Relaxed point defects in Ba5Hf3C2O10 (Pmma)

Each is one defect in a periodic cell, named by the atoms that it adds and removes. Nearby atoms may have rearranged, and its site needn't be the most stable one. Unless it was free, the lattice is the bulk crystal's, which may come from another functional.

O in place of one Ba atom (Ba29C12Hf18O61, charge -3, atomic moments summing to 0.9 μB), relaxed in r2SCAN:
120
Lattice="8.3593 -4.1807 0 -8.3593 -8.3614 0 0 0 -19.4297" pbc="T T T"
Hf -6.269 -8.345 -19.409
Hf 2.089 -8.342 -19.406
Hf 2.091 -4.162 -19.417
O -6.278 -8.373 -17.374
O -2.067 -8.341 -17.389
O 2.092 -8.346 -17.357
O -2.107 -4.161 -17.393
O 2.097 -4.154 -17.364
O 6.264 -4.158 -17.394
Ba -4.182 -10.436 -17.311
Ba 0.007 -10.435 -17.321
Ba -4.184 -6.254 -17.321
Ba 0.006 -6.257 -17.321
Ba 4.172 -6.259 -17.327
Ba 0.002 -2.075 -17.306
O 2.089 -10.418 -15.359
O 2.093 -6.287 -15.354
O -0.004 -12.535 -15.318
O -2.069 -10.433 -15.332
O 4.172 -8.351 -15.251
O -4.176 -8.35 -15.329
O 0.007 -8.343 -15.251
O -2.092 -6.253 -15.343
O 6.245 -6.252 -15.343
O 0.002 -4.17 -15.317
O 4.179 -4.166 -15.303
Hf -6.27 -8.351 -15.206
Hf -2.09 -8.352 -15.222
Hf 2.088 -8.354 -15.191
Hf -2.086 -4.156 -15.222
Hf 2.092 -4.175 -15.216
Hf 6.268 -4.161 -15.234
O 2.089 -2.093 -15.208
O -6.275 -8.142 -13.264
Ba -0.051 -10.518 -13.229
O -2.128 -8.298 -13.238
Ba -4.142 -6.328 -13.24
Ba -0.07 -6.209 -13.247
Ba 4.254 -6.215 -13.235
O 2.095 -4.516 -13.238
O -2.05 -4.173 -13.245
O 6.271 -4.157 -13.244
Ba -4.147 -10.388 -13.084
O 2.086 -8.378 -13.117
Ba -0.021 -2.036 -13.09
O 2.096 -2.713 -11.84
Ba 2.073 -8.425 -10.427
C -0.107 -10.223 -10.299
C 0.069 -6.26 -10.287
C 4.094 -6.288 -10.278
C -4.092 -6.088 -10.315
C -3.771 -10.47 -10.177
C -0.384 -2.102 -10.182
Ba 2.12 -3.982 -9.744
Ba -2.224 -8.291 -9.098
C -4.203 -6.169 -9.069
Ba 6.453 -4.128 -9.063
C -0.071 -10.26 -9.047
C -0.061 -6.241 -9.041
C 4.243 -6.191 -9.038
Ba -2.136 -4.156 -9.003
C -0.028 -2.218 -8.986
C 4.269 -2.202 -8.97
O -2.131 -8.313 -6.327
O -2.118 -4.166 -6.322
O 6.34 -4.166 -6.32
O 2.099 -8.326 -6.171
Ba -4.307 -6.259 -6.151
O 2.086 -4.162 -6.212
Ba 0.108 -10.426 -6.149
O -6.281 -8.327 -6.128
Ba 0.076 -6.265 -6.13
Ba 4.104 -6.249 -6.126
Ba 0.107 -2.038 -6.121
Ba 4.083 -2.042 -6.127
O -2.093 -10.425 -4.233
Hf -2.095 -8.335 -4.24
O -0.009 -8.333 -4.183
Hf 2.09 -8.336 -4.159
O 4.183 -8.337 -4.157
O -2.087 -6.246 -4.219
O 6.265 -6.247 -4.225
Hf -2.095 -4.159 -4.238
O -0.006 -4.156 -4.191
Hf 2.089 -4.157 -4.181
O 4.187 -4.155 -4.199
Hf 6.277 -4.152 -4.239
O -0.007 -12.514 -4.123
O 2.089 -10.421 -4.096
Hf -6.273 -8.333 -4.136
O -4.174 -8.33 -4.148
O 2.089 -6.243 -4.123
O 2.089 -2.071 -4.103
Ba -4.169 -10.431 -2.058
Ba -0.014 -10.427 -2.058
O -6.258 -8.34 -2.05
O -2.082 -8.341 -2.118
O 2.081 -8.33 -2.062
Ba -0.009 -6.25 -2.061
Ba -4.166 -6.249 -2.057
Ba 4.19 -6.248 -2.059
O -2.082 -4.157 -2.12
O 2.09 -4.17 -2.079
O 6.251 -4.156 -2.119
Ba -0.013 -2.071 -2.061
O -2.089 -6.251 -0.052
O -0.004 -12.522 -0.029
O -2.095 -10.431 -0.048
O 2.09 -10.432 -0.009
O -4.175 -8.341 -0.013
Hf -2.089 -8.343 -0.001
O 0 -8.34 -0.021
O 4.18 -8.34 -0.029
O 2.087 -6.251 -0.006
O 6.275 -6.251 -0.048
Hf -2.09 -4.161 -0.002
O -0.001 -4.163 -0.019
O 4.179 -4.164 -0.024
Hf 6.268 -4.16 -0.003
O 2.087 -2.076 -0.024

O in place of one Hf atom (Ba30C12Hf17O61, charge -2, atomic moments summing to 1.7 μB), loosely relaxed in r2SCAN:
120
Lattice="8.3593 -4.1807 0 -8.3593 -8.3614 0 0 0 -19.4297" pbc="T T T"
O -2.099 -10.455 -19.41
Hf -6.265 -8.376 -19.351
O 0.015 -8.359 -19.385
Hf 2.102 -8.372 -19.404
O 4.187 -8.348 -19.366
O -2.068 -6.279 -19.409
O 2.093 -6.261 -19.364
O 0.005 -4.195 -19.374
Hf 2.088 -4.164 -19.363
O 4.172 -4.195 -19.396
O -2.088 -2.091 -19.426
O -4.16 -8.371 -19.345
O -6.258 -6.267 -19.335
O 8.348 -4.181 -19.344
O 2.09 -2.105 -19.231
Ba 0.012 -10.454 -17.357
Ba -4.166 -6.279 -17.366
Ba 0.007 -6.283 -17.354
Ba 4.184 -6.276 -17.354
Ba -0.014 -2.087 -17.354
Ba -4.174 -10.449 -17.344
O -2.062 -8.373 -17.338
O 2.095 -8.355 -17.258
O -2.082 -4.18 -17.345
O 2.092 -4.212 -17.255
O 6.247 -4.182 -17.342
O -6.262 -8.34 -17.208
O -2.085 -10.457 -15.284
O -2.086 -6.275 -15.293
O -2.087 -2.094 -15.289
O -4.176 -8.368 -15.203
Hf -2.083 -8.366 -15.244
O 0.016 -8.366 -15.206
Hf 2.097 -8.368 -15.163
O -4.181 -4.186 -15.216
Hf -2.085 -4.186 -15.25
O 0.011 -4.185 -15.212
Hf 2.094 -4.183 -15.163
O 4.174 -4.181 -15.21
Hf 6.273 -4.185 -15.247
O 0.007 -0.004 -15.212
Hf -6.263 -8.363 -15.149
O -6.265 -6.27 -15.108
O 2.098 -6.275 -15.122
O 2.094 -2.097 -15.131
Ba -4.068 -10.453 -13.272
Ba -0.094 -10.463 -13.269
Ba -4.068 -6.274 -13.269
Ba -0.099 -6.28 -13.278
Ba 4.294 -6.273 -13.28
Ba -0.101 -2.086 -13.281
O -2.078 -8.364 -13.219
O -2.091 -4.192 -13.227
O 6.268 -4.184 -13.225
O -6.269 -8.371 -13.031
O 2.105 -8.354 -13.025
O 2.093 -4.185 -13.037
Ba -6.254 -8.376 -10.381
Ba 2.096 -8.352 -10.412
Ba 2.1 -4.163 -10.446
C 0.067 -10.44 -10.315
C -4.215 -6.251 -10.272
C 0.063 -6.264 -10.308
C 4.132 -6.261 -10.3
C 0.037 -2.105 -10.327
C 4.173 -2.111 -10.301
C -4.098 -10.458 -9.05
C -0.048 -10.337 -9.07
C -0.044 -6.237 -9.059
C 4.253 -6.238 -9.053
C -0.109 -2.214 -9.086
C -4.163 -6.275 -9.019
Ba -2.081 -8.346 -8.885
Ba -2.123 -4.202 -8.868
Ba 6.343 -4.165 -8.87
O -7.134 -8.389 -7.757
O -6.124 -8.281 -6.865
O -1.909 -8.34 -6.343
O -2.101 -4.161 -6.304
O 6.094 -4.191 -6.338
O 2.123 -8.226 -6.178
Ba 0.078 -6.309 -6.076
Ba 4.109 -6.28 -6.068
O 2.078 -4.017 -6.122
Ba 0.188 -10.547 -5.997
Ba -4.241 -10.409 -6.028
Ba -4.29 -6.338 -5.967
Ba 0.031 -2.059 -6.028
O 2.075 -2.214 -4.418
O -4.011 -8.388 -4.279
O 8.205 -4.242 -4.275
O -2.05 -10.46 -4.216
O 2.107 -10.316 -4.153
Hf -2.05 -8.376 -4.219
Hf 2.109 -8.357 -4.151
O -2.056 -6.266 -4.212
O 6.219 -6.293 -4.204
Hf -2.083 -4.194 -4.176
Hf 6.247 -4.184 -4.217
O 0.043 -8.308 -4.107
O 2.099 -6.231 -4.104
O -4.144 -4.163 -4.139
O -0.011 -4.204 -4.111
O 4.14 -4.195 -4.071
Hf 2.083 -4.228 -4.036
Ba 0.164 -10.633 -2.21
Ba -4.251 -10.299 -2.167
Ba -4.324 -6.458 -2.199
Ba 0.082 -1.935 -2.156
O -2.098 -8.354 -2.082
O -2.087 -4.185 -2.08
O 6.291 -4.196 -2.084
O 2.125 -8.324 -2.01
Ba -0.037 -6.313 -2.028
Ba 4.22 -6.298 -2.032
O 2.062 -4.05 -2.006
O -6.264 -8.458 -1.869
Hf -2.073 -8.381 -0.015
Hf -2.085 -4.192 -0.02
Hf 6.262 -4.165 -0.016

O in place of one Hf atom (Ba30C12Hf17O61, charge -4), loosely relaxed in r2SCAN:
120
Lattice="8.3593 -4.1807 0 -8.3593 -8.3614 0 0 0 -19.4297" pbc="T T T"
O -2.089 -10.449 -19.373
Hf -6.27 -8.36 -19.352
Hf 2.095 -8.366 -19.413
O 0.012 -8.346 -19.365
O 4.182 -8.343 -19.362
O -2.079 -6.273 -19.402
O 6.255 -6.265 -19.4
O -0.003 -4.195 -19.362
Hf 2.083 -4.168 -19.417
O 4.167 -4.192 -19.367
O 2.094 -10.437 -19.274
O -4.16 -8.362 -19.338
O 2.09 -6.268 -19.321
O 8.34 -4.176 -19.339
O 2.085 -2.1 -19.271
Ba -4.175 -10.452 -17.37
Ba -0.005 -10.45 -17.369
Ba -4.158 -6.271 -17.38
Ba -0.007 -6.271 -17.384
Ba 4.185 -6.268 -17.381
Ba -0.023 -2.089 -17.382
O -2.065 -8.361 -17.333
O -2.09 -4.181 -17.342
O 6.243 -4.18 -17.334
O -6.269 -8.359 -17.206
O 2.091 -8.344 -17.243
O 2.087 -4.197 -17.243
O -2.089 -10.453 -15.275
O -2.088 -6.273 -15.284
Hf -2.092 -4.183 -15.256
Hf 6.268 -4.181 -15.252
O -2.093 -2.092 -15.284
O -4.181 -8.362 -15.209
Hf -2.089 -8.366 -15.25
O 0.011 -8.364 -15.194
Hf 2.092 -8.365 -15.173
O 4.172 -8.364 -15.207
O 0.005 -4.184 -15.206
Hf 2.088 -4.181 -15.174
O 4.168 -4.182 -15.196
O 0.001 0 -15.211
O 2.089 -10.446 -15.113
Hf -6.27 -8.363 -15.147
O 2.088 -6.273 -15.114
O 2.089 -2.099 -15.114
Ba -0.088 -10.48 -13.259
Ba -4.092 -10.432 -13.268
Ba -4.095 -6.295 -13.261
Ba -0.099 -6.273 -13.287
Ba 4.279 -6.273 -13.29
Ba -0.089 -2.079 -13.271
O -2.084 -8.354 -13.217
O -2.094 -4.187 -13.226
O 6.265 -4.19 -13.219
O -6.273 -8.363 -13.048
O 2.099 -8.358 -13.02
O 2.082 -4.191 -13.02
Ba 2.094 -8.388 -10.431
Ba 2.085 -4.178 -10.426
C 0.035 -10.418 -10.308
C -4.224 -6.258 -10.309
C 0.062 -6.291 -10.336
C 4.115 -6.273 -10.336
C 0.008 -2.165 -10.338
C 4.17 -2.163 -10.332
Ba -6.277 -8.412 -10.133
C -0.082 -10.413 -9.06
C -0.068 -6.278 -9.09
C 4.246 -6.284 -9.09
C -4.096 -6.248 -9.061
C -0.126 -2.17 -9.091
C 4.299 -2.158 -9.084
Ba -2.102 -8.373 -8.887
Ba 6.295 -4.19 -8.89
Ba -2.101 -4.199 -8.842
O -6.296 -8.528 -7.721
O -2.019 -8.307 -6.371
O 6.214 -4.228 -6.374
O -6.263 -8.303 -6.27
O -2.109 -4.191 -6.331
O 2.112 -8.243 -6.193
O 2.071 -4.284 -6.204
Ba 0.112 -6.265 -6.104
Ba 4.067 -6.26 -6.103
Ba 0.22 -10.571 -6.003
Ba -4.43 -10.258 -6.031
Ba -4.36 -6.383 -5.997
Ba 0.236 -1.894 -6.035
O -2.096 -10.443 -4.262
Hf -2.05 -8.363 -4.258
Hf 6.225 -4.161 -4.27
O -4.006 -8.331 -4.203
Hf 2.111 -8.34 -4.168
O -2.04 -6.253 -4.206
O 6.224 -6.273 -4.212
Hf -2.084 -4.167 -4.243
O -0.026 -4.189 -4.157
Hf 2.072 -4.184 -4.182
O 8.183 -4.177 -4.2
O 2.102 -10.306 -4.127
O 0.039 -8.323 -4.145
O -4.151 -4.153 -4.147
O 4.14 -4.212 -4.147
O 2.083 -2.219 -4.134
O 2.085 -6.262 -4.01
Ba -4.329 -10.275 -2.256
Ba 0.138 -1.907 -2.252
Ba 0.152 -10.619 -2.245
Ba -4.318 -6.439 -2.236
O -2.057 -8.36 -2.086
Ba -0.012 -6.27 -2.091
Ba 4.191 -6.258 -2.096
O -2.086 -4.174 -2.092
O 6.234 -4.175 -2.088
O 2.11 -8.353 -1.998
O 2.068 -4.176 -2.002
O -6.268 -8.358 -1.855
Hf -2.09 -4.178 -0.053
Hf -2.075 -8.377 -0.042
Hf 6.255 -4.159 -0.045

O in place of one Hf atom (Ba30C12Hf17O61, charge -1, atomic moments summing to 2.5 μB), relaxed in r2SCAN:
120
Lattice="8.3593 -4.1807 0 -8.3593 -8.3614 0 0 0 -19.4297" pbc="T T T"
Hf -6.264 -8.361 -19.354
O -4.158 -8.369 -19.359
Hf -2.072 -8.383 -19.427
O 0.019 -8.352 -19.398
Hf 2.102 -8.374 -19.36
O 4.184 -8.345 -19.381
O 2.095 -6.271 -19.408
Hf -2.085 -4.181 -19.425
O 0.005 -4.199 -19.378
Hf 2.086 -4.167 -19.358
O 4.169 -4.19 -19.399
Hf 6.26 -4.16 -19.426
O 8.348 -4.174 -19.36
O -6.259 -6.261 -19.301
O 2.088 -2.101 -19.303
Ba 0.008 -10.459 -17.337
Ba -4.178 -10.445 -17.341
O -2.061 -8.366 -17.344
O 2.095 -8.336 -17.271
Ba -4.162 -6.279 -17.349
Ba 0.004 -6.273 -17.333
Ba 4.184 -6.27 -17.334
O -2.085 -4.182 -17.346
O 2.093 -4.206 -17.27
O 6.25 -4.176 -17.345
Ba -0.007 -2.082 -17.349
O -6.264 -8.362 -17.222
O -2.089 -10.452 -15.287
O -2.083 -6.272 -15.295
O -2.089 -2.091 -15.295
O -4.176 -8.363 -15.214
Hf -2.08 -8.363 -15.239
O 0.018 -8.363 -15.215
Hf 2.098 -8.361 -15.155
O 4.177 -8.363 -15.221
Hf -2.086 -4.182 -15.244
O 0.012 -4.181 -15.22
Hf 2.092 -4.182 -15.153
O 4.171 -4.179 -15.217
Hf 6.269 -4.181 -15.242
O 0.005 -0.001 -15.218
Hf -6.264 -8.362 -15.149
O -6.264 -6.266 -15.142
O 2.094 -6.271 -15.135
O 2.096 -2.096 -15.142
Ba -0.102 -10.465 -13.275
Ba -4.064 -10.447 -13.262
Ba -4.064 -6.275 -13.271
Ba -0.109 -6.272 -13.271
Ba 4.296 -6.268 -13.269
Ba -0.104 -2.085 -13.274
O -2.077 -8.356 -13.22
O -2.09 -4.185 -13.226
O 6.261 -4.186 -13.224
O -6.27 -8.362 -13.042
O 2.101 -8.359 -13.041
O 2.094 -4.182 -13.04
Ba -6.247 -8.369 -10.379
Ba 2.096 -8.371 -10.447
Ba 2.099 -4.164 -10.439
C 0.046 -10.443 -10.326
C -4.207 -6.253 -10.289
C 0.072 -6.272 -10.281
C 4.126 -6.267 -10.276
C 0.037 -2.1 -10.319
C 4.172 -2.115 -10.29
C -0.065 -10.359 -9.079
C -0.099 -2.201 -9.076
C -4.101 -10.457 -9.039
C -4.143 -6.279 -9.037
C -0.02 -6.25 -9.03
C 4.23 -6.259 -9.026
Ba -2.077 -8.349 -8.913
Ba -2.114 -4.2 -8.894
Ba 6.325 -4.175 -8.895
O -7.122 -8.379 -7.768
O -6.14 -8.345 -6.842
O -1.909 -8.327 -6.332
O -2.096 -4.193 -6.292
O 6.085 -4.202 -6.327
O 2.12 -8.562 -6.138
O 2.081 -3.984 -6.139
Ba 0.106 -10.535 -6.029
Ba -4.249 -10.394 -6.019
Ba -4.222 -6.339 -6.003
Ba 0.003 -6.276 -6.048
Ba 4.189 -6.26 -6.048
Ba 0.064 -2.013 -6.021
O 2.109 -10.297 -4.388
O 2.085 -2.244 -4.392
O -4.01 -8.348 -4.262
O 8.203 -4.2 -4.254
O -2.077 -10.452 -4.208
Hf -2.051 -8.371 -4.198
O -2.053 -6.257 -4.192
O 2.098 -6.269 -4.25
O 6.243 -6.287 -4.201
Hf -2.083 -4.18 -4.155
Hf 6.248 -4.174 -4.195
O 0.058 -8.294 -4.079
O 4.203 -8.317 -4.106
O -0.011 -4.227 -4.114
O 4.135 -4.243 -4.072
Hf 2.11 -8.304 -4.044
Hf 2.081 -4.234 -4.044
Ba 0.102 -10.616 -2.167
Ba -4.267 -10.283 -2.164
Ba -4.269 -6.447 -2.154
Ba 0.101 -1.917 -2.157
O -2.088 -8.352 -2.079
O -2.082 -4.179 -2.071
O 6.28 -4.195 -2.078
O 2.125 -8.424 -2.021
Ba -0.07 -6.278 -1.99
Ba 4.259 -6.264 -1.988
O 2.062 -4.117 -2.021
O -6.264 -8.361 -1.886
O -2.083 -10.453 -0.002
O -2.078 -6.277 -0.002
O 6.267 -6.266 0.001

O in place of one Hf atom (Ba30C12Hf17O61, charge -3, atomic moments summing to 0.8 μB), loosely relaxed in r2SCAN:
120
Lattice="8.3593 -4.1807 0 -8.3593 -8.3614 0 0 0 -19.4297" pbc="T T T"
O -2.084 -10.452 -19.405
O 0.013 -8.353 -19.387
Hf 2.102 -8.372 -19.404
O 4.187 -8.35 -19.368
O -2.072 -6.275 -19.411
O 6.265 -6.269 -19.41
O 0.002 -4.193 -19.367
Hf 2.088 -4.169 -19.404
O 4.175 -4.19 -19.387
O 2.098 -10.441 -19.271
Hf -6.264 -8.361 -19.343
O -4.159 -8.364 -19.329
O 2.094 -6.27 -19.331
O 8.348 -4.178 -19.33
O 2.088 -2.1 -19.269
Ba -4.169 -10.454 -17.369
Ba -0.002 -10.449 -17.365
Ba -4.151 -6.27 -17.375
Ba 0.003 -6.274 -17.368
Ba 4.186 -6.27 -17.374
Ba -0.016 -2.091 -17.37
O -2.06 -8.366 -17.336
O -2.083 -4.182 -17.341
O 6.248 -4.177 -17.336
O -6.262 -8.36 -17.19
O 2.093 -8.349 -17.243
O 2.095 -4.193 -17.242
O -2.088 -10.453 -15.278
Hf -2.083 -8.361 -15.252
O -2.086 -6.272 -15.286
Hf -2.083 -4.181 -15.258
Hf 6.276 -4.183 -15.253
O -2.087 -2.091 -15.286
O -8.352 -8.36 -15.199
O -4.175 -8.364 -15.193
O 0.015 -8.366 -15.198
Hf 2.097 -8.364 -15.17
O -4.18 -4.183 -15.208
O 0.012 -4.18 -15.204
Hf 2.093 -4.179 -15.169
O 4.176 -4.178 -15.201
Hf -6.263 -8.362 -15.141
O -6.26 -6.267 -15.093
O 2.097 -6.271 -15.112
O 2.098 -2.095 -15.094
Ba -4.069 -10.459 -13.269
Ba -0.092 -10.454 -13.279
Ba -4.061 -6.264 -13.276
Ba -0.098 -6.272 -13.296
Ba 4.292 -6.27 -13.291
Ba -0.102 -2.095 -13.282
O -2.081 -8.364 -13.218
O -2.089 -4.187 -13.225
O 6.27 -4.178 -13.22
O -6.27 -8.364 -13.007
O 2.107 -8.349 -13.016
O 2.097 -4.19 -13.014
Ba -6.245 -8.371 -10.391
Ba 2.105 -8.357 -10.424
Ba 2.107 -4.18 -10.41
C 0.077 -10.433 -10.318
C -4.215 -6.254 -10.277
C 0.065 -6.277 -10.333
C 4.145 -6.268 -10.328
C 0.06 -2.113 -10.306
C 4.154 -2.115 -10.28
C -0.045 -10.344 -9.073
C -0.059 -6.257 -9.086
C 4.286 -6.246 -9.083
C -0.08 -2.213 -9.063
C -4.109 -10.463 -9.029
C -4.158 -6.283 -9.023
Ba -2.09 -8.36 -8.859
Ba -2.113 -4.203 -8.851
Ba 6.361 -4.162 -8.835
O -7.152 -8.396 -7.77
O -6.148 -8.311 -6.862
O -1.933 -8.359 -6.356
O -2.096 -4.192 -6.321
O 6.103 -4.17 -6.348
O 2.114 -8.235 -6.18
O 2.082 -4.305 -6.18
Ba 0.134 -6.278 -6.084
Ba 4.055 -6.257 -6.091
Ba 0.168 -10.516 -5.979
Ba -4.313 -6.316 -5.953
Ba 4.04 -2.051 -5.978
Ba 0.143 -2.04 -5.966
O -4.019 -8.354 -4.303
O 8.203 -4.197 -4.296
O -2.085 -10.451 -4.224
O 2.104 -10.319 -4.168
Hf -2.059 -8.367 -4.233
Hf 2.105 -8.347 -4.151
O -2.062 -6.261 -4.221
O 6.243 -6.284 -4.232
Hf -2.088 -4.182 -4.2
Hf 6.248 -4.177 -4.229
O 2.082 -2.221 -4.179
O 0.035 -8.328 -4.114
O -4.148 -4.163 -4.142
O -0.027 -4.202 -4.148
Hf 2.078 -4.194 -4.15
O 4.15 -4.209 -4.107
O 2.097 -6.27 -3.983
Ba 0.155 -10.621 -2.227
Ba -4.329 -10.282 -2.221
Ba -4.323 -6.44 -2.21
Ba 0.152 -1.92 -2.216
O -2.104 -8.349 -2.088
Ba -0.007 -6.277 -2.07
Ba 4.193 -6.267 -2.064
O -2.085 -4.179 -2.088
O 6.289 -4.197 -2.087
O 2.12 -8.385 -1.994
O 2.064 -4.151 -1.995
O -6.264 -8.362 -1.849
Hf -2.077 -8.379 -0.036
Hf -2.086 -4.181 -0.04
Hf 6.264 -4.164 -0.035

O in place of one C atom (Ba30C11Hf18O61, charge +2), loosely relaxed in r2SCAN:
120
Lattice="8.3593 -4.1807 0 -8.3593 -8.3614 0 0 0 -19.4297" pbc="T T T"
O 2.081 -10.455 -19.4
Hf -6.275 -8.367 -19.416
Hf 2.081 -8.363 -19.411
O 2.082 -6.275 -19.395
Hf 2.083 -4.185 -19.413
O 2.083 -2.094 -19.395
Ba 0.003 -10.453 -17.388
O -2.093 -8.362 -17.385
Ba -4.183 -6.274 -17.381
Ba 0.001 -6.269 -17.383
Ba 4.173 -6.273 -17.381
O -2.095 -4.187 -17.391
O 6.268 -4.189 -17.392
Ba 0.005 -2.103 -17.386
Ba 4.174 -2.098 -17.385
O -6.263 -8.365 -17.31
O 2.086 -8.366 -17.309
O 2.09 -4.185 -17.308
O -2.062 -10.458 -15.345
O -8.339 -8.357 -15.268
O -4.18 -8.368 -15.251
Hf -2.085 -8.366 -15.286
O 0.017 -8.376 -15.254
O -2.081 -6.28 -15.325
O -4.186 -4.189 -15.263
Hf -2.087 -4.186 -15.29
O 0.012 -4.188 -15.268
O 4.182 -4.184 -15.259
Hf 6.281 -4.188 -15.303
O -2.078 -2.092 -15.331
Hf -6.257 -8.373 -15.228
Hf 2.099 -8.36 -15.225
O -6.265 -6.276 -15.171
O 2.099 -6.278 -15.176
Hf 2.09 -4.186 -15.209
O 2.096 -2.094 -15.178
Ba -4.035 -10.489 -13.361
Ba -0.091 -10.463 -13.405
Ba 4.318 -6.252 -13.352
O -2.063 -8.408 -13.257
Ba -4.058 -6.268 -13.34
Ba -0.113 -6.269 -13.339
O -2.096 -4.187 -13.271
O 6.31 -4.152 -13.272
Ba -0.111 -2.103 -13.337
O -6.279 -8.351 -13.07
O 2.09 -8.38 -13.068
O 2.088 -4.186 -13.072
Ba -6.104 -8.526 -10.611
Ba 2.218 -8.225 -10.597
Ba 2.059 -4.184 -10.514
C 4.23 -2.163 -10.355
C 0.049 -6.358 -10.344
C -4.386 -6.261 -10.324
C 4.161 -6.232 -10.343
C 0.08 -1.998 -10.344
O 0.169 -10.518 -10.249
C -3.956 -10.457 -9.115
C 0.075 -10.384 -9.107
C -0.059 -6.383 -9.094
C 4.235 -6.301 -9.092
C -4.213 -6.213 -9.084
C -0.033 -2.014 -9.094
Ba 6.167 -4.313 -8.857
Ba -2.043 -4.183 -8.922
Ba -2.243 -8.207 -8.828
O -2.093 -8.375 -6.359
O -2.097 -4.187 -6.366
O 6.261 -4.168 -6.365
O 2.034 -8.396 -6.165
O -6.314 -8.322 -6.181
O 2.078 -4.181 -6.168
Ba 0.096 -6.268 -6.098
Ba 4.031 -6.289 -6.09
Ba -4.343 -6.242 -6.081
Ba 0.095 -2.096 -6.102
Ba 4.053 -2.105 -6.105
Ba 0.055 -10.444 -5.995
O -2.116 -10.454 -4.252
O -2.117 -6.273 -4.255
O 6.242 -6.273 -4.26
O -4.199 -8.361 -4.189
Hf -2.123 -8.352 -4.204
O -0.037 -8.369 -4.157
O 4.161 -8.364 -4.184
Hf -2.105 -4.183 -4.228
O -0.028 -4.18 -4.169
O 4.168 -4.182 -4.176
Hf 6.241 -4.193 -4.209
O 8.327 -4.179 -4.17
O 2.049 -10.452 -4.083
Hf -6.289 -8.364 -4.145
Hf 2.064 -8.359 -4.128
O 2.063 -6.276 -4.107
Hf 2.071 -4.182 -4.149
O 2.067 -2.088 -4.117
O -6.28 -8.373 -2.051
O -2.118 -8.362 -2.123
Ba -4.19 -6.271 -2.051
Ba -0.023 -6.265 -2.052
Ba 4.171 -6.274 -2.056
O -2.11 -4.184 -2.129
O 6.253 -4.188 -2.126
Ba -0.018 -2.1 -2.053
Ba 4.169 -2.097 -2.055
Ba -0.022 -10.458 -2.038
O 2.079 -8.357 -2.045
O 2.08 -4.182 -2.047
O -2.098 -10.456 -0.038
O -4.188 -8.365 -0.001
Hf -2.1 -8.364 -0.017
O -0.009 -8.366 -0.006
O 4.17 -8.365 -0.002
O -2.101 -6.275 -0.04
O 6.26 -6.275 -0.041
Hf -2.098 -4.183 -0.024
O -0.008 -4.185 -0.005
O 4.173 -4.185 -0.003
Hf 6.262 -4.187 -0.023
O 8.353 -4.184 -0.003
